Relaxed point defects in Co8Ga (I4/mmm)

Each is one defect in a periodic cell, named by the atoms that it adds and removes. Nearby atoms may have rearranged, and its site needn't be the most stable one. Unless it was free, the lattice is the bulk crystal's, which may come from another functional.

Rh in place of one Co atom (Co63Ga8Rh, net moment 111.2 μB), relaxed in r2SCAN:
72
Lattice="7.5103 0 -7.0856 0 -7.5103 -7.0856 -7.5103 0 -7.0856" pbc="T T T"
Co 0.002 -4.962 -17.712
Co -3.729 -6.327 -15.963
Co 3.759 -6.298 -15.948
Co -1.274 -6.223 -15.947
Co 1.302 -6.21 -15.948
Co -1.198 -3.757 -15.939
Co 1.214 -3.752 -15.947
Ga -7.507 -7.509 -14.17
Ga 0.004 -7.508 -14.17
Co 2.549 -7.488 -14.17
Co 4.963 -7.507 -14.17
Co -2.405 -5.07 -14.17
Rh -5.001 -5.003 -14.169
Co 0.024 -4.963 -14.17
Co 2.473 -5.04 -14.17
Co 5.04 -5.045 -14.17
Co -2.465 -2.467 -14.17
Co 0.005 -2.549 -14.17
Co 2.467 -2.472 -14.17
Co -3.729 -6.327 -12.377
Co 3.759 -6.298 -12.393
Co -6.229 -6.23 -12.378
Co -1.274 -6.224 -12.393
Co 1.302 -6.21 -12.392
Co 6.221 -6.217 -12.398
Co -1.198 -3.757 -12.401
Co 1.214 -3.753 -12.393
Ga 3.755 -3.757 -12.389
Ga -3.735 -3.737 -12.381
Co -1.292 -1.294 -12.409
Co 1.295 -1.291 -12.398
Co -2.456 -5.05 -10.631
Co 5.055 -5.05 -10.624
Co -5.043 -5.044 -10.636
Co 0.002 -4.962 -10.628
Co 2.468 -5.044 -10.619
Co -5.049 -2.457 -10.631
Co -2.46 -2.462 -10.632
Co -0.004 -2.541 -10.636
Co 2.461 -2.457 -10.624
Co 5.05 -2.462 -10.623
Co -2.54 -0.006 -10.636
Ga -0.004 -0.006 -10.627
Co 2.55 0 -10.627
Co -1.289 -6.217 -8.856
Co 1.282 -6.23 -8.876
Ga -3.755 -3.757 -8.865
Co -1.216 -3.751 -8.861
Co 1.185 -3.731 -8.877
Ga 3.775 -3.737 -8.873
Co -6.215 -1.291 -8.856
Co -1.293 -1.294 -8.856
Co 1.288 -1.276 -8.861
Co -3.75 -1.217 -8.861
Co 3.755 -1.2 -8.853
Co 6.218 -1.293 -8.845
Co -0.023 -4.957 -7.084
Co -2.468 -2.469 -7.084
Co -0.011 -2.543 -7.084
Co 2.442 -2.407 -7.084
Co -4.955 -0.025 -7.084
Co -2.542 -0.013 -7.084
Co -1.216 -3.751 -5.308
Co 1.185 -3.731 -5.292
Co -1.293 -1.294 -5.313
Co 1.288 -1.276 -5.307
Co -3.75 -1.217 -5.308
Co 3.754 -1.2 -5.316
Co -0.004 -2.541 -3.533
Co -2.54 -0.006 -3.533
Ga -0.004 -0.005 -3.541
Co 2.55 0 -3.542

Rh in place of one Ga atom (Co64Ga7Rh, net moment 113.9 μB), relaxed in r2SCAN:
72
Lattice="7.5103 0 -7.0856 0 -7.5103 -7.0856 -7.5103 0 -7.0856" pbc="T T T"
Co 0 -4.964 -17.714
Co -3.756 -6.301 -15.939
Co 3.756 -6.301 -15.939
Co -1.292 -6.219 -15.945
Co 1.292 -6.219 -15.945
Co -1.209 -3.755 -15.939
Co 1.209 -3.755 -15.939
Co -2.461 -5.049 -14.171
Co 0 -4.976 -14.171
Co 2.461 -5.049 -14.171
Co 0 -2.547 -14.171
Co -3.756 -6.301 -12.404
Co 3.756 -6.301 -12.404
Co -6.217 -6.217 -12.409
Co -1.292 -6.219 -12.397
Co 1.292 -6.219 -12.397
Co 6.217 -6.217 -12.409
Ga -3.755 -3.755 -12.4
Co -1.209 -3.755 -12.404
Co 1.209 -3.755 -12.404
Ga 3.755 -3.755 -12.4
Co -1.293 -1.293 -12.409
Co 1.293 -1.293 -12.409
Co -5.04 -5.04 -10.621
Co -2.47 -5.04 -10.635
Co 0 -4.964 -10.629
Co 2.47 -5.04 -10.635
Co 5.04 -5.04 -10.621
Co -5.04 -2.47 -10.635
Co -2.47 -2.47 -10.621
Co 0 -2.547 -10.628
Co 2.47 -2.47 -10.621
Co 5.04 -2.47 -10.635
Co -2.547 0 -10.628
Ga 0 0 -10.631
Co 2.547 0 -10.628
Ga -3.755 -3.755 -8.857
Co -1.209 -3.756 -8.853
Co 1.209 -3.756 -8.853
Ga 3.755 -3.755 -8.857
Co -1.292 -1.292 -8.86
Co 1.292 -1.292 -8.86
Co -3.756 -1.209 -8.853
Co 3.756 -1.209 -8.853
Co -1.293 -6.217 -8.848
Co 1.293 -6.217 -8.848
Co -6.217 -1.293 -8.848
Co 6.217 -1.293 -8.848
Co -2.468 -5.043 -7.086
Co 0 -4.964 -7.086
Co 2.468 -5.043 -7.086
Co -5.043 -2.468 -7.086
Co -2.461 -2.461 -7.086
Co 0 -2.535 -7.086
Co 2.461 -2.461 -7.086
Co 5.043 -2.468 -7.086
Co -4.964 0 -7.086
Co -2.535 0 -7.086
Ga 0 0 -7.086
Co 2.535 0 -7.086
Co 4.964 0 -7.086
Co -1.209 -3.756 -5.318
Co 1.209 -3.756 -5.318
Co -1.292 -1.292 -5.311
Co 1.292 -1.292 -5.311
Co -3.756 -1.209 -5.318
Co 3.756 -1.209 -5.318
Co 0 -2.547 -3.543
Co -2.547 0 -3.543
Ga 0 0 -3.54
Co 2.547 0 -3.543
Rh 0 0 0
